Relaxed structures: P4/nmm SrTiN2(001) on R-3 La4Ti3O12(10-14)

4 cells of SrTiN2(001) on 1 of La4Ti3O12(10-14), with [110] along [1-210]; the film is strained by +1.2% and −1.5% in the plane and +0.3% along its normal. The learned potential PET-MAD placed the film on the substrate, for up to three pairs of terminations. DFT then relaxed up to 6 Å on each side of the interface, with the rest of the substrate held and the rest of the film rigid, and the same atoms of each slab alone.

The interface (20 La, 48 N, 60 O, 24 Sr and 39 Ti atoms), relaxed in r2SCAN+rVV10:
191
Lattice="5.5496 0 0 0 10.8004 0 0 0 56" pbc="T T F"
O 5.124 5.248 6.974
La 5.199 3.057 7.469
O 4.414 0.734 8.002
O 5.278 8.518 8.12
Ti 5.392 6.598 8.16
O 1.58 10.659 8.295
La 2.609 8.466 8.826
O 1.194 3.181 9
O 1.391 6.423 9.03
Ti 5.471 10.429 9
O 4.096 3.354 9.417
O 4.173 6.457 9.466
La 2.748 1.23 9.852
O 3.855 9.797 10.234
O 0.038 1.12 10.301
Ti 0.077 3.112 10.576
O 1.105 9.56 10.683
La 2.774 5.04 10.809
O 0.352 4.849 11.207
O 2.547 7.534 11.194
La 0.008 7.34 11.396
O 1.744 2.701 11.583
Ti 2.744 9.196 11.924
O 4.412 2.777 12.086
O 2.99 0.451 12.383
La 5.545 0.202 12.521
O 4.377 8.87 12.845
O 4.01 6.045 12.892
Ti 2.775 2.246 13.124
O 1.173 6.421 13.403
O 1.539 9.247 13.356
La 0 4.16 13.704
O 2.454 4.064 13.772
O 1.229 1.687 14.185
Ti 2.775 6.063 14.291
O 4.001 2.016 14.632
La 0 7.913 14.917
O 5.183 10.452 14.991
O 3.141 7.691 15.126
La 2.775 10.23 15.199
O 4.324 5.327 15.485
Ti 0 1.28 15.826
O 1.546 5.656 15.931
O 0.32 3.279 16.345
La 2.775 3.184 16.413
O 1.602 0.922 16.714
O 1.236 8.897 16.761
Ti 0 5.097 16.993
O 4.314 1.298 17.224
O 3.948 9.273 17.272
O 5.229 6.916 17.64
La 2.775 7.011 17.572
O 4.004 4.538 18.054
Ti 0 8.914 18.16
O 1.226 4.868 18.501
La 2.775 10.764 18.786
O 2.409 2.503 18.86
O 0.366 10.543 18.994
La 0 2.282 19.068
O 1.549 8.179 19.354
Ti 2.775 4.132 19.694
O 4.321 8.508 19.8
O 3.095 6.13 20.214
La 0 6.035 20.282
O 4.01 0.948 20.63
O 4.377 3.773 20.582
Ti 2.775 7.949 20.861
O 1.502 4.131 21.059
O 1.218 1.336 21.171
La 5.546 9.894 21.439
O 2.469 9.788 21.582
O 1.188 7.418 21.894
Ti 2.815 1.055 22.065
O 4.052 7.748 22.27
La 0.119 2.927 22.616
O 3.179 2.637 23.036
O 5.149 5.26 22.96
O 4.196 0.275 23.404
Ti 5.512 7.008 23.367
O 1.455 0.63 23.687
O 0.247 9.024 23.873
La 2.787 8.96 23.995
La 2.858 5.068 24.081
O 1.463 6.895 24.524
O 4.165 7.027 24.765
Ti 0.035 10.743 24.796
O 1.236 3.483 24.966
La 2.841 1.53 25.428
O 5.264 1.535 25.799
O 4.142 9.839 25.884
O 3.756 3.815 25.971
O 1.383 10.096 26.052
La 0.106 7.976 26.249
Ti 0.013 3.797 26.375
O 0.348 5.52 26.593
Sr 0.101 0.696 28.067
Sr 2.875 9.21 28.099
Sr 2.894 3.831 28.324
N 0.155 3.428 28.365
N 2.874 1.045 28.451
N 2.937 6.496 28.609
N 0.098 8.848 28.579
Sr 0.148 6.183 28.794
Ti 2.888 0.938 30.264
Ti 0.132 3.498 30.284
Ti 2.912 6.368 30.377
Ti 0.113 8.999 30.383
N 1.497 4.921 30.896
N 4.313 4.919 30.892
N 1.506 2.257 31.033
N 4.287 2.257 31.019
N 1.508 10.365 30.963
N 4.273 10.366 30.957
N 1.495 7.649 31.119
N 4.302 7.65 31.143
Ti 0.118 0.89 31.655
Ti 2.901 3.611 31.651
Ti 0.127 6.292 31.701
Ti 2.893 9.019 31.671
N 0.122 0.903 33.492
N 2.897 3.604 33.492
N 0.122 6.304 33.492
N 2.897 9.004 33.492
Sr 2.897 0.905 33.603
Sr 0.122 3.605 33.603
Sr 2.897 6.305 33.603
Sr 0.122 9.005 33.603
Sr 0.122 0.905 36.096
Sr 2.897 3.605 36.096
Sr 0.122 6.305 36.096
Sr 2.897 9.005 36.096
N 2.897 0.903 36.207
N 0.122 3.603 36.207
N 2.897 6.303 36.207
N 0.122 9.003 36.207
Ti 2.896 0.903 38.037
Ti 0.121 3.603 38.037
Ti 2.896 6.303 38.037
Ti 0.121 9.004 38.037
N 1.509 2.253 38.706
N 4.283 2.254 38.708
N 1.508 4.954 38.708
N 4.284 4.953 38.706
N 1.509 7.653 38.706
N 4.283 7.654 38.708
N 1.508 10.354 38.708
N 4.284 10.353 38.706
Ti 0.121 0.904 39.377
Ti 2.896 3.604 39.377
Ti 0.121 6.304 39.377
Ti 2.896 9.005 39.377
N 0.122 0.903 41.206
N 2.897 3.604 41.206
N 0.122 6.304 41.206
N 2.897 9.004 41.206
Sr 2.897 0.905 41.317
Sr 0.122 3.605 41.317
Sr 2.897 6.305 41.317
Sr 0.122 9.005 41.317
Sr 0.122 0.905 43.81
Sr 2.897 3.605 43.81
Sr 0.122 6.305 43.81
Sr 2.897 9.005 43.81
N 2.897 0.903 43.921
N 0.122 3.603 43.921
N 2.897 6.303 43.921
N 0.122 9.003 43.921
Ti 2.897 0.903 45.75
Ti 0.122 3.603 45.75
Ti 2.897 6.303 45.75
Ti 0.122 9.003 45.75
N 1.51 2.253 46.409
N 4.282 2.252 46.41
N 1.508 4.952 46.41
N 4.285 4.953 46.409
N 1.51 7.653 46.409
N 4.282 7.652 46.41
N 1.508 10.352 46.41
N 4.285 10.353 46.409
Ti 0.127 0.904 47.072
Ti 2.901 3.604 47.072
Ti 0.127 6.305 47.072
Ti 2.901 9.005 47.072
N 0.13 0.9 48.888
N 2.905 3.601 48.888
N 0.13 6.301 48.888
N 2.905 9.001 48.888
Sr 2.908 0.907 49.048
Sr 0.133 3.607 49.048
Sr 2.908 6.307 49.048
Sr 0.133 9.007 49.048

The strained slab of P4/nmm SrTiN2(001) alone (48 N, 24 Sr and 24 Ti atoms), relaxed in r2SCAN+rVV10:
96
Lattice="5.5496 0 0 0 10.8004 0 0 0 34.56" pbc="T T F"
Sr 0.114 0.93 6.971
Sr 2.889 3.631 6.97
Sr 0.113 6.331 6.972
Sr 2.889 9.031 6.971
N 2.886 0.93 7.098
N 0.111 3.629 7.098
N 2.886 6.33 7.098
N 0.111 9.03 7.098
Ti 2.886 0.93 8.911
Ti 0.112 3.629 8.911
Ti 2.886 6.33 8.911
Ti 0.111 9.03 8.911
N 1.499 2.279 9.579
N 4.274 2.279 9.579
N 1.499 4.979 9.579
N 4.274 4.979 9.579
N 1.499 7.679 9.578
N 4.273 7.68 9.578
N 1.499 10.38 9.578
N 4.273 10.38 9.578
Ti 0.111 0.929 10.247
Ti 2.886 3.63 10.247
Ti 0.111 6.33 10.247
Ti 2.886 9.03 10.247
N 0.111 0.93 12.069
N 2.886 3.63 12.069
N 0.111 6.33 12.069
N 2.886 9.03 12.069
Sr 2.886 0.931 12.18
Sr 0.111 3.631 12.18
Sr 2.886 6.331 12.18
Sr 0.111 9.031 12.18
Sr 0.111 0.931 14.673
Sr 2.886 3.631 14.673
Sr 0.111 6.331 14.673
Sr 2.886 9.031 14.673
N 2.887 0.929 14.784
N 0.112 3.629 14.784
N 2.887 6.329 14.784
N 0.112 9.029 14.784
Ti 2.885 0.929 16.615
Ti 0.111 3.629 16.615
Ti 2.885 6.33 16.615
Ti 0.111 9.03 16.615
N 1.499 2.279 17.283
N 4.273 2.28 17.285
N 1.498 4.98 17.285
N 4.273 4.979 17.283
N 1.499 7.679 17.283
N 4.273 7.68 17.285
N 1.498 10.38 17.285
N 4.273 10.379 17.283
Ti 0.11 0.93 17.953
Ti 2.885 3.63 17.953
Ti 0.11 6.33 17.953
Ti 2.885 9.031 17.953
N 0.111 0.93 19.783
N 2.886 3.63 19.783
N 0.111 6.33 19.783
N 2.886 9.03 19.783
Sr 2.886 0.931 19.894
Sr 0.111 3.631 19.894
Sr 2.886 6.331 19.894
Sr 0.111 9.031 19.894
Sr 0.111 0.931 22.387
Sr 2.886 3.631 22.387
Sr 0.111 6.331 22.387
Sr 2.886 9.031 22.387
N 2.887 0.929 22.498
N 0.112 3.629 22.498
N 2.887 6.329 22.498
N 0.112 9.029 22.498
Ti 2.887 0.929 24.328
Ti 0.112 3.629 24.328
Ti 2.887 6.329 24.328
Ti 0.112 9.029 24.328
N 1.499 2.279 24.986
N 4.272 2.278 24.987
N 1.497 4.978 24.987
N 4.274 4.979 24.986
N 1.499 7.679 24.986
N 4.272 7.678 24.987
N 1.497 10.378 24.987
N 4.274 10.379 24.986
Ti 0.116 0.93 25.649
Ti 2.891 3.631 25.649
Ti 0.116 6.331 25.649
Ti 2.891 9.031 25.649
N 0.12 0.927 27.465
N 2.894 3.627 27.465
N 0.12 6.327 27.465
N 2.894 9.027 27.465
Sr 2.897 0.933 27.625
Sr 0.122 3.633 27.625
Sr 2.897 6.333 27.625
Sr 0.122 9.033 27.625

The interface (20 La, 48 N, 60 O, 24 Sr and 39 Ti atoms), relaxed in r2SCAN+rVV10:
191
Lattice="5.5496 0 0 0 10.8004 0 0 0 56" pbc="T T F"
O 0.248 5.388 6.827
O 3.499 6.895 7.106
La 2.281 4.884 7.497
Ti 5.168 6.651 7.98
O 5.436 8.558 8.378
O 1.618 10.687 8.394
La 2.636 8.349 8.713
O 1.369 6.355 8.991
O 1.364 3.321 9.055
Ti 0.116 10.243 9.32
O 3.977 3.528 9.401
O 4.219 6.295 9.522
La 2.8 1.381 9.889
O 5.262 1.197 9.965
O 3.785 9.83 10.194
Ti 0.018 3.215 10.256
O 1.006 9.719 10.798
La 2.8 4.988 11.036
O 2.484 7.594 11.141
O 0.377 4.798 11.248
La 0.034 7.266 11.295
O 1.51 2.439 11.617
Ti 2.813 9.216 11.932
O 4.236 2.857 11.999
O 3.073 0.432 12.44
La 5.547 0.335 12.549
O 4.377 8.87 12.813
O 4.01 6.045 12.861
Ti 2.775 2.246 13.092
O 1.539 9.247 13.324
O 1.173 6.421 13.371
O 2.454 4.064 13.74
La 0 4.16 13.672
O 1.229 1.687 14.154
Ti 2.775 6.063 14.259
O 4.001 2.016 14.6
La 0 7.913 14.886
O 5.183 10.452 14.959
O 3.141 7.691 15.094
La 2.775 10.23 15.168
O 4.324 5.327 15.453
Ti 0 1.28 15.794
O 1.546 5.656 15.9
O 0.32 3.279 16.314
La 2.775 3.184 16.381
O 1.602 0.922 16.682
O 1.236 8.897 16.73
Ti 0 5.097 16.961
O 4.314 1.298 17.193
O 3.948 9.273 17.24
La 2.775 7.011 17.541
O 5.229 6.916 17.609
O 4.004 4.538 18.022
Ti 0 8.914 18.128
O 1.226 4.868 18.469
O 2.409 2.503 18.828
La 2.775 10.764 18.755
La 0 2.282 19.036
O 0.366 10.543 18.963
O 1.549 8.179 19.322
Ti 2.775 4.132 19.663
O 4.321 8.508 19.768
O 3.095 6.13 20.182
La 0 6.035 20.25
O 4.01 0.948 20.598
O 4.377 3.773 20.551
Ti 2.775 7.949 20.83
O 1.523 4.163 21.05
O 1.164 1.342 21.152
La 5.546 9.894 21.397
O 2.497 9.764 21.492
O 1.296 7.34 21.899
Ti 2.74 1.02 22.004
O 4.063 7.726 22.287
O 3.132 2.625 22.805
La 0.023 2.912 22.791
La 2.719 5.155 22.814
O 5.149 5.357 22.772
O 4.454 0.441 23.267
Ti 5.519 6.991 23.648
O 1.675 0.407 23.666
La 2.751 8.863 23.931
O 0.311 8.994 23.948
O 1.647 6.71 24.411
O 1.411 3.774 24.456
Ti 5.411 10.669 24.704
O 4.222 7.046 24.884
La 2.821 1.817 25.253
O 4.345 3.646 25.272
O 3.891 10.129 25.671
O 0.344 1.258 25.864
La 2.928 5.532 26.166
Ti 0.321 3.715 26.384
O 0.426 5.463 26.534
O 2.132 3.344 26.797
Sr 3.196 9.108 28.048
Sr 0.228 0.773 28.28
N 5.515 3.447 28.503
N 2.998 6.29 28.534
Sr 0.207 6.359 28.636
N 2.971 0.759 28.667
N 0.227 8.987 28.657
Sr 2.919 3.382 28.875
Ti 0.125 3.501 30.379
Ti 2.965 6.273 30.393
Ti 0.219 8.959 30.448
Ti 2.96 0.757 30.462
N 1.545 4.866 30.986
N 1.543 2.19 31.051
N 4.318 2.187 31.129
N 4.321 4.869 31.075
N 1.583 7.55 31.122
N 4.365 7.555 31.094
N 1.58 10.273 31.206
N 4.361 10.266 31.166
Ti 0.18 0.83 31.774
Ti 2.937 3.527 31.783
Ti 0.182 6.214 31.768
Ti 2.97 8.912 31.771
N 0.18 0.821 33.595
N 2.955 3.521 33.595
N 0.18 6.221 33.595
N 2.955 8.921 33.595
Sr 2.955 0.822 33.706
Sr 0.18 3.522 33.706
Sr 2.955 6.222 33.706
Sr 0.18 8.922 33.706
Sr 0.18 0.822 36.199
Sr 2.955 3.522 36.199
Sr 0.18 6.222 36.199
Sr 2.955 8.922 36.199
N 2.956 0.82 36.31
N 0.181 3.52 36.31
N 2.956 6.22 36.31
N 0.181 8.92 36.31
Ti 2.954 0.82 38.141
Ti 0.18 3.521 38.141
Ti 2.954 6.221 38.141
Ti 0.18 8.921 38.141
N 1.568 2.17 38.809
N 4.342 2.171 38.811
N 1.567 4.871 38.811
N 4.342 4.87 38.809
N 1.568 7.57 38.809
N 4.342 7.571 38.811
N 1.567 10.271 38.811
N 4.342 10.27 38.809
Ti 0.179 0.821 39.48
Ti 2.954 3.522 39.48
Ti 0.179 6.222 39.48
Ti 2.954 8.922 39.48
N 0.18 0.821 41.309
N 2.955 3.521 41.309
N 0.18 6.221 41.309
N 2.955 8.921 41.309
Sr 2.955 0.822 41.42
Sr 0.18 3.522 41.42
Sr 2.955 6.222 41.42
Sr 0.18 8.922 41.42
Sr 0.18 0.822 43.913
Sr 2.955 3.522 43.913
Sr 0.18 6.222 43.913
Sr 2.955 8.922 43.913
N 2.956 0.82 44.025
N 0.181 3.52 44.025
N 2.956 6.22 44.025
N 0.181 8.92 44.025
Ti 2.956 0.82 45.854
Ti 0.181 3.52 45.854
Ti 2.956 6.22 45.854
Ti 0.181 8.921 45.854
N 1.568 2.17 46.513
N 4.341 2.169 46.513
N 1.566 4.869 46.513
N 4.343 4.87 46.513
N 1.568 7.57 46.513
N 4.341 7.569 46.513
N 1.566 10.269 46.513
N 4.343 10.27 46.513
Ti 0.185 0.822 47.175
Ti 2.96 3.522 47.175
Ti 0.185 6.222 47.175
Ti 2.96 8.922 47.175
N 0.189 0.818 48.991
N 2.963 3.518 48.991
N 0.189 6.218 48.991
N 2.963 8.918 48.991
Sr 2.966 0.824 49.151
Sr 0.192 3.524 49.151
Sr 2.966 6.224 49.151
Sr 0.192 8.924 49.151
